Relaxed structures: 4H SiC(0001)A on C2/m MnPS3(001)

4 cells of SiC(0001)A on 1 of MnPS3(001), with [2-1-10] along [1-10]; the film is strained by −2.0% and −2.0% in the plane and +0.5% along its normal. The learned potential PET-MAD placed the film on the substrate, for up to three pairs of terminations. DFT then relaxed up to 6 Å on each side of the interface, with the rest of the substrate held and the rest of the film rigid, and the same atoms of each slab alone.

The interface (40 C, 6 Mn, 6 P, 18 S and 40 Si atoms), relaxed in r2SCAN+rVV10:
110
Lattice="3.0137 -5.2192 0 6.0274 0 0 0 0 56" pbc="T T F"
S 3.032 -3.523 6.703
S 6.046 -1.696 6.703
S 3.108 0 6.71
P 5.069 0 7.222
Mn 5.066 -3.475 8.32
Mn 2.052 -1.744 8.32
P 5.063 0 9.417
S 7.1 -3.523 9.937
S 4.086 -1.696 9.937
S 0.997 0 9.929
S 5.019 -3.523 13.199
S 2.006 -1.696 13.199
S 5.095 0 13.207
P 1.029 0 13.719
Mn 7.054 -3.475 14.816
Mn 4.04 -1.744 14.816
P 1.023 0 15.914
S 3.06 -3.523 16.433
S 6.074 -1.696 16.433
S 2.985 0 16.425
S 4.148 -1.526 19.723
S 7.185 -3.49 19.819
S 4.281 -5.161 19.98
P 6.261 -5.134 20.718
Mn 3.258 -3.285 21.128
Mn 6.121 -1.766 21.145
S 5.015 -3.124 22.948
S 2.021 -1.786 22.893
P 5.751 -5.011 23.436
S 4.844 -0.037 23.678
C 2.039 -2.36 24.451
Si 2.113 -0.049 25.744
Si 3.424 -2.628 25.761
Si 6.742 -2.603 25.785
Si 5.056 -0.034 25.924
C 5.092 -3.465 26.257
C 0.577 -0.865 26.43
C 3.569 -0.912 26.493
C 2.067 -3.564 26.616
Si 5.096 -3.491 28.271
Si 0.58 -0.882 28.338
Si 2.079 -3.527 28.422
Si 3.58 -0.899 28.361
C 3.613 -4.371 28.992
C 6.577 -4.378 28.995
C 2.075 -1.768 28.996
C 5.101 -1.764 28.967
Si 3.589 -4.375 30.875
Si 6.602 -4.375 30.875
Si 2.082 -1.765 30.875
Si 5.095 -1.765 30.875
C 2.081 -3.505 31.523
C 5.095 -3.505 31.523
C 0.574 -0.895 31.523
C 3.588 -0.895 31.523
Si 2.082 -3.505 33.403
Si 5.096 -3.505 33.403
Si 0.575 -0.896 33.403
Si 3.589 -0.896 33.403
C 3.588 -2.635 34.045
C 6.602 -2.635 34.045
C 2.082 -0.026 34.045
C 5.095 -0.026 34.045
Si 3.588 -2.636 35.932
Si 6.602 -2.636 35.932
Si 2.081 -0.026 35.932
Si 5.095 -0.026 35.932
C 2.081 -3.506 36.579
C 5.095 -3.506 36.579
C 0.575 -0.896 36.579
C 3.588 -0.896 36.579
Si 2.081 -3.505 38.458
Si 5.094 -3.505 38.458
Si 0.574 -0.896 38.458
Si 3.587 -0.896 38.458
C 3.588 -4.375 39.102
C 6.601 -4.375 39.102
C 2.081 -1.765 39.102
C 5.095 -1.765 39.102
Si 3.589 -4.375 40.989
Si 6.602 -4.375 40.989
Si 2.082 -1.765 40.989
Si 5.095 -1.765 40.989
C 2.081 -3.505 41.637
C 5.095 -3.505 41.637
C 0.574 -0.895 41.637
C 3.588 -0.895 41.637
Si 2.082 -3.505 43.517
Si 5.096 -3.505 43.517
Si 0.575 -0.896 43.517
Si 3.589 -0.896 43.517
C 3.588 -2.635 44.159
C 6.602 -2.635 44.159
C 2.082 -0.026 44.159
C 5.095 -0.026 44.159
Si 6.614 -2.644 46.05
Si 5.095 -0.011 46.049
Si 3.575 -2.643 46.05
Si 2.082 -0.027 46.055
C 2.081 -3.505 46.674
C 5.095 -3.487 46.671
C 0.557 -0.905 46.669
C 3.606 -0.905 46.671
Si 5.094 -3.637 48.582
Si 0.68 -0.83 48.582
Si 3.481 -0.831 48.585
Si 2.078 -3.502 48.68
C 3.57 -4.363 49.11
C 6.617 -4.366 49.116
C 2.081 -1.779 49.108

The strained slab of 4H SiC(0001)A alone (40 C and 40 Si atoms), relaxed in r2SCAN+rVV10:
80
Lattice="3.0137 -5.2192 0 6.0274 0 0 0 0 38.4" pbc="T T F"
C 2.115 -1.738 6.94
Si 3.46 -2.514 8.045
Si 6.8 -2.514 8.046
Si 2.117 -0.187 8.046
C 5.13 -3.479 8.375
Si 8.145 -5.219 8.605
C 2.117 -3.485 8.912
C 0.605 -0.866 8.913
C 3.629 -0.866 8.912
Si 5.131 -3.479 10.598
Si 2.117 -3.476 10.762
Si 0.613 -0.871 10.762
Si 3.622 -0.871 10.762
C 3.643 -4.338 11.351
C 6.619 -4.338 11.351
C 5.131 -1.76 11.351
C 2.117 -1.739 11.386
Si 3.624 -4.349 13.252
Si 6.638 -4.349 13.252
Si 2.117 -1.739 13.252
Si 5.131 -1.739 13.252
C 2.116 -3.479 13.9
C 5.13 -3.479 13.9
C 0.61 -0.869 13.9
C 3.623 -0.869 13.9
Si 2.117 -3.479 15.78
Si 5.131 -3.479 15.78
Si 0.611 -0.87 15.78
Si 3.624 -0.87 15.78
C 3.624 -2.61 16.422
C 6.637 -2.61 16.422
C 2.117 0 16.422
C 5.131 0 16.422
Si 3.623 -2.61 18.309
Si 6.637 -2.61 18.309
Si 2.116 0 18.309
Si 5.13 0 18.309
C 2.117 -3.479 18.957
C 5.13 -3.479 18.957
C 0.61 -0.87 18.957
C 3.623 -0.87 18.957
Si 2.116 -3.479 20.836
Si 5.13 -3.479 20.836
Si 0.609 -0.87 20.836
Si 3.623 -0.87 20.836
C 3.623 -4.349 21.48
C 6.637 -4.349 21.48
C 2.116 -1.739 21.48
C 5.13 -1.739 21.48
Si 3.624 -4.349 23.367
Si 6.638 -4.349 23.367
Si 2.117 -1.739 23.367
Si 5.131 -1.739 23.367
C 2.116 -3.479 24.014
C 5.13 -3.479 24.014
C 0.61 -0.869 24.014
C 3.623 -0.869 24.014
Si 2.117 -3.479 25.894
Si 5.131 -3.479 25.894
Si 0.611 -0.87 25.894
Si 3.624 -0.87 25.894
C 3.624 -2.61 26.536
C 6.637 -2.61 26.536
C 2.117 0 26.536
C 5.131 0 26.536
Si 8.144 -5.204 28.427
Si 3.61 -2.617 28.427
Si 6.649 -2.618 28.427
Si 2.117 -0.001 28.432
C 5.13 -3.461 29.048
C 0.593 -0.879 29.047
C 3.642 -0.879 29.048
C 2.116 -3.479 29.051
Si 5.13 -3.611 30.959
Si 0.716 -0.804 30.96
Si 3.517 -0.805 30.963
Si 2.113 -3.475 31.057
C 3.605 -4.337 31.487
C 6.652 -4.34 31.494
C 2.116 -1.753 31.486

The interface (40 C, 6 Mn, 6 P, 18 S and 40 Si atoms), relaxed in r2SCAN+rVV10:
110
Lattice="3.0137 -5.2192 0 6.0274 0 0 0 0 56" pbc="T T F"
S 3.032 -3.523 6.707
S 6.046 -1.696 6.707
S 3.108 0 6.715
P 5.069 0 7.227
Mn 5.066 -3.475 8.324
Mn 2.052 -1.744 8.324
P 5.063 0 9.421
S 7.1 -3.523 9.941
S 4.086 -1.696 9.941
S 0.997 0 9.933
S 5.019 -3.523 13.204
S 2.006 -1.696 13.204
S 5.095 0 13.212
P 1.029 0 13.724
Mn 7.054 -3.475 14.821
Mn 4.04 -1.744 14.821
P 1.023 0 15.918
S 3.06 -3.523 16.438
S 6.074 -1.696 16.438
S 2.985 0 16.43
S 4.176 -1.528 19.722
S 7.211 -3.495 19.818
S 4.308 -5.168 19.977
P 6.287 -5.139 20.718
Mn 3.288 -3.289 21.122
Mn 6.146 -1.772 21.146
S 5.039 -3.135 22.944
S 2.044 -1.803 22.888
P 5.772 -5.024 23.434
S 4.865 -0.053 23.674
C 2.06 -2.372 24.448
Si 2.134 -0.073 25.744
Si 3.444 -2.651 25.755
Si 6.763 -2.625 25.782
Si 5.077 -0.059 25.916
C 5.112 -3.486 26.25
C 0.595 -0.889 26.427
C 3.593 -0.939 26.491
C 2.088 -3.591 26.608
Si 5.111 -3.513 28.271
Si 0.592 -0.907 28.344
Si 2.096 -3.55 28.42
Si 3.6 -0.925 28.365
C 3.613 -2.664 28.996
C 6.608 -2.652 28.983
C 5.11 -0.07 29.026
C 2.097 -0.031 28.971
Si 3.603 -2.659 30.878
Si 6.617 -2.659 30.878
Si 2.097 -0.05 30.878
Si 5.11 -0.05 30.878
C 3.603 -4.399 31.52
C 6.617 -4.399 31.52
C 2.096 -1.79 31.52
C 5.11 -1.79 31.52
Si 3.603 -4.4 33.407
Si 6.616 -4.4 33.407
Si 2.096 -1.79 33.407
Si 5.109 -1.79 33.407
C 3.603 -2.66 34.055
C 6.616 -2.66 34.055
C 2.096 -0.05 34.055
C 5.11 -0.05 34.055
Si 3.602 -2.66 35.934
Si 6.616 -2.66 35.934
Si 2.095 -0.05 35.934
Si 5.109 -0.05 35.934
C 2.095 -3.529 36.578
C 5.109 -3.529 36.578
C 0.589 -0.919 36.578
C 3.602 -0.919 36.578
Si 2.096 -3.529 38.465
Si 5.11 -3.529 38.465
Si 0.589 -0.919 38.465
Si 3.603 -0.919 38.465
C 3.603 -2.659 39.113
C 6.616 -2.659 39.113
C 2.096 -0.05 39.113
C 5.109 -0.05 39.113
Si 3.603 -2.659 40.992
Si 6.617 -2.659 40.992
Si 2.097 -0.05 40.992
Si 5.11 -0.05 40.992
C 3.603 -4.399 41.635
C 6.617 -4.399 41.635
C 2.096 -1.79 41.635
C 5.11 -1.79 41.635
Si 3.603 -4.4 43.522
Si 6.616 -4.4 43.522
Si 2.096 -1.79 43.522
Si 5.109 -1.79 43.522
C 3.603 -2.66 44.169
C 6.616 -2.66 44.169
C 2.096 -0.05 44.169
C 5.11 -0.05 44.169
Si 5.11 -0.052 46.049
Si 3.615 -2.668 46.069
Si 6.603 -2.669 46.067
Si 2.096 -0.036 46.067
C 2.096 -3.547 46.665
C 5.109 -3.53 46.668
C 0.576 -0.912 46.664
C 3.617 -0.913 46.664
Si 2.09 -3.426 48.586
Si 0.696 -0.981 48.575
Si 3.507 -0.971 48.583
Si 5.108 -3.529 48.669
C 3.613 -2.667 49.099
C 6.6 -2.667 49.106
C 2.095 -0.033 49.109

The strained slab of 4H SiC(0001)A alone (40 C and 40 Si atoms), relaxed in r2SCAN+rVV10:
80
Lattice="3.0137 -5.2192 0 6.0274 0 0 0 0 38.4" pbc="T T F"
C 3.655 -4.378 6.937
Si 4.994 -5.151 8.042
Si 8.345 -5.151 8.043
Si 3.656 -2.833 8.042
C 3.656 -0.899 8.381
Si 6.67 -2.639 8.619
C 2.141 -3.504 8.917
C 5.17 -3.504 8.916
C 0.642 -0.908 8.916
Si 3.656 -0.899 10.598
Si 2.155 -3.512 10.774
Si 5.157 -3.512 10.773
Si 0.642 -0.892 10.774
C 3.656 -2.619 11.361
C 6.67 -2.638 11.413
C 2.167 -0.039 11.361
C 5.146 -0.039 11.361
Si 3.657 -2.638 13.263
Si 6.671 -2.638 13.263
Si 2.15 -0.028 13.263
Si 5.164 -0.028 13.263
C 3.656 -4.378 13.905
C 6.67 -4.378 13.905
C 2.15 -1.768 13.905
C 5.163 -1.768 13.905
Si 3.656 -4.378 15.792
Si 6.67 -4.378 15.792
Si 2.149 -1.769 15.792
Si 5.163 -1.769 15.792
C 3.656 -2.638 16.44
C 6.67 -2.638 16.44
C 2.15 -0.029 16.44
C 5.163 -0.029 16.44
Si 3.656 -2.638 18.319
Si 6.669 -2.638 18.319
Si 2.149 -0.029 18.319
Si 5.162 -0.029 18.319
C 2.149 -3.507 18.962
C 5.163 -3.507 18.962
C 0.642 -0.898 18.962
C 3.656 -0.898 18.962
Si 2.15 -3.507 20.849
Si 5.164 -3.507 20.849
Si 0.643 -0.898 20.849
Si 3.657 -0.898 20.849
C 3.656 -2.638 21.497
C 6.67 -2.638 21.497
C 2.149 -0.028 21.497
C 5.163 -0.028 21.497
Si 3.657 -2.638 23.377
Si 6.671 -2.638 23.377
Si 2.15 -0.028 23.377
Si 5.164 -0.028 23.377
C 3.656 -4.378 24.019
C 6.67 -4.378 24.019
C 2.15 -1.768 24.019
C 5.163 -1.768 24.019
Si 3.656 -4.378 25.906
Si 6.67 -4.378 25.906
Si 2.149 -1.769 25.906
Si 5.163 -1.769 25.906
C 3.656 -2.638 26.554
C 6.67 -2.638 26.554
C 2.15 -0.029 26.554
C 5.163 -0.029 26.554
Si 5.163 -0.03 28.433
Si 3.668 -2.647 28.453
Si 6.657 -2.647 28.452
Si 2.15 -0.014 28.451
C 2.149 -3.526 29.05
C 0.63 -0.891 29.048
C 3.67 -0.891 29.049
C 5.163 -3.509 29.052
Si 2.144 -3.405 30.97
Si 0.749 -0.96 30.959
Si 3.56 -0.949 30.967
Si 5.161 -3.507 31.054
C 3.666 -2.645 31.484
C 6.654 -2.646 31.491
C 2.148 -0.011 31.493

The interface (40 C, 6 Mn, 6 P, 18 S and 40 Si atoms), relaxed in r2SCAN+rVV10:
110
Lattice="3.0137 -5.2192 0 6.0274 0 0 0 0 57.6" pbc="T T F"
S 3.032 -3.523 7.165
S 6.046 -1.696 7.165
S 3.108 0 7.173
P 5.069 0 7.685
Mn 5.066 -3.475 8.782
Mn 2.052 -1.744 8.782
P 5.063 0 9.879
S 7.1 -3.523 10.399
S 4.086 -1.696 10.399
S 0.997 0 10.391
S 5.019 -3.523 13.662
S 2.006 -1.696 13.662
S 5.095 0 13.67
P 1.029 0 14.182
Mn 7.054 -3.475 15.279
Mn 4.04 -1.744 15.279
P 1.023 0 16.376
S 3.06 -3.523 16.896
S 6.074 -1.696 16.896
S 2.985 0 16.888
S 6.986 -3.502 20.228
S 4.063 -5.149 20.334
S 3.906 -1.598 20.336
P 6.008 -5.137 21.007
Mn 6.089 -1.7 21.707
Mn 2.883 -3.441 21.802
P 5.872 -5.038 23.247
S 4.886 -3.19 23.154
S 8.021 -5.126 23.521
S 1.596 -2.103 23.861
Si 7.919 -4.993 25.815
Si 6.47 -2.355 25.752
Si 3.25 -2.314 25.772
C 4.856 -3.046 26.297
C 7.89 -3.277 26.447
C 6.345 -0.673 26.412
C 3.388 -0.615 26.352
Si 4.854 -3.207 28.211
Si 3.338 -0.606 28.233
Si 7.88 -3.241 28.312
Si 6.377 -0.619 28.261
C 3.371 -4.096 28.9
C 6.349 -4.088 28.889
C 1.851 -1.491 28.902
C 4.85 -1.474 28.912
Si 3.357 -4.089 30.791
Si 6.356 -4.089 30.787
Si 1.844 -1.478 30.791
Si 4.854 -1.479 30.788
C 4.856 -3.219 31.435
C 7.869 -3.219 31.435
C 3.349 -0.609 31.435
C 6.363 -0.609 31.435
Si 4.857 -3.219 33.314
Si 7.87 -3.219 33.314
Si 3.35 -0.609 33.314
Si 6.364 -0.609 33.314
C 4.856 -4.959 33.957
C 7.87 -4.959 33.957
C 3.349 -2.349 33.957
C 6.363 -2.349 33.957
Si 4.856 -4.959 35.843
Si 7.869 -4.959 35.843
Si 3.349 -2.35 35.843
Si 6.363 -2.35 35.843
C 4.856 -3.219 36.491
C 7.87 -3.219 36.491
C 3.349 -0.61 36.491
C 6.363 -0.61 36.491
Si 4.855 -3.219 38.37
Si 7.869 -3.219 38.37
Si 3.348 -0.609 38.37
Si 6.362 -0.609 38.37
C 3.349 -4.088 39.014
C 6.362 -4.088 39.014
C 1.842 -1.479 39.014
C 4.856 -1.479 39.014
Si 3.349 -4.088 40.901
Si 6.363 -4.088 40.901
Si 1.843 -1.479 40.901
Si 4.856 -1.479 40.901
C 4.856 -3.219 41.549
C 7.869 -3.219 41.549
C 3.349 -0.609 41.549
C 6.363 -0.609 41.549
Si 4.857 -3.219 43.428
Si 7.87 -3.219 43.428
Si 3.35 -0.609 43.428
Si 6.364 -0.609 43.428
C 4.856 -4.959 44.071
C 7.87 -4.959 44.071
C 3.349 -2.349 44.071
C 6.363 -2.349 44.071
Si 4.894 -4.939 45.955
Si 7.833 -4.938 45.956
Si 3.348 -2.35 46.005
Si 6.363 -2.393 45.955
C 6.363 -0.611 46.407
C 4.85 -3.216 46.654
C 7.875 -3.216 46.655
C 3.349 -0.617 46.654
Si 6.366 -0.608 48.178
Si 4.873 -3.229 48.677
Si 7.852 -3.228 48.677
Si 3.35 -0.591 48.675
C 3.348 -4.212 49.135
C 6.363 -4.09 49.076
C 1.735 -1.417 49.135
C 4.965 -1.417 49.133
Si 6.359 -0.613 50.364

The strained slab of 4H SiC(0001)A alone (40 C and 40 Si atoms), relaxed in r2SCAN+rVV10:
80
Lattice="3.0137 -5.2192 0 6.0274 0 0 0 0 38.4" pbc="T T F"
Si 7.828 -4.983 7.072
Si 3.354 -2.293 7.072
Si 6.28 -2.296 7.069
C 4.816 -3.22 7.326
C 3.284 -0.566 7.335
C 6.348 -0.566 7.326
C 7.831 -3.191 7.376
Si 4.816 -3.207 9.215
Si 3.291 -0.57 9.216
Si 6.337 -0.572 9.215
Si 7.83 -3.19 9.331
C 3.314 -4.063 9.891
C 6.317 -4.061 9.891
C 1.801 -1.445 9.892
C 4.814 -1.449 9.891
Si 3.313 -4.062 11.787
Si 6.318 -4.061 11.787
Si 1.802 -1.445 11.787
Si 4.815 -1.45 11.766
C 4.815 -3.189 12.423
C 7.829 -3.189 12.423
C 3.309 -0.58 12.423
C 6.322 -0.58 12.423
Si 4.816 -3.19 14.303
Si 7.83 -3.19 14.303
Si 3.309 -0.58 14.303
Si 6.323 -0.58 14.303
C 4.816 -4.929 14.945
C 7.829 -4.929 14.945
C 3.309 -2.32 14.945
C 6.323 -2.32 14.945
Si 4.815 -4.93 16.832
Si 7.829 -4.93 16.832
Si 3.308 -2.32 16.832
Si 6.322 -2.32 16.832
C 4.816 -3.19 17.48
C 7.829 -3.19 17.48
C 3.309 -0.58 17.48
C 6.322 -0.58 17.48
Si 4.815 -3.19 19.359
Si 7.829 -3.19 19.359
Si 3.308 -0.58 19.359
Si 6.322 -0.58 19.359
C 3.308 -4.059 20.003
C 6.322 -4.059 20.003
C 1.801 -1.45 20.003
C 4.815 -1.45 20.003
Si 3.309 -4.059 21.89
Si 6.323 -4.059 21.89
Si 1.802 -1.45 21.89
Si 4.816 -1.45 21.89
C 4.815 -3.189 22.537
C 7.829 -3.189 22.537
C 3.309 -0.58 22.537
C 6.322 -0.58 22.537
Si 4.816 -3.19 24.417
Si 7.83 -3.19 24.417
Si 3.309 -0.58 24.417
Si 6.323 -0.58 24.417
C 4.816 -4.929 25.059
C 7.829 -4.929 25.059
C 3.309 -2.32 25.059
C 6.323 -2.32 25.059
Si 4.853 -4.909 26.943
Si 7.792 -4.909 26.944
Si 6.322 -2.363 26.944
Si 3.308 -2.321 26.994
C 6.322 -0.581 27.396
C 4.81 -3.187 27.643
C 7.835 -3.187 27.644
C 3.309 -0.588 27.643
Si 6.326 -0.579 29.166
Si 4.832 -3.2 29.666
Si 7.811 -3.198 29.666
Si 3.309 -0.562 29.664
C 3.308 -4.183 30.124
C 6.322 -4.06 30.064
C 1.694 -1.388 30.123
C 4.924 -1.388 30.122
Si 6.318 -0.584 31.352
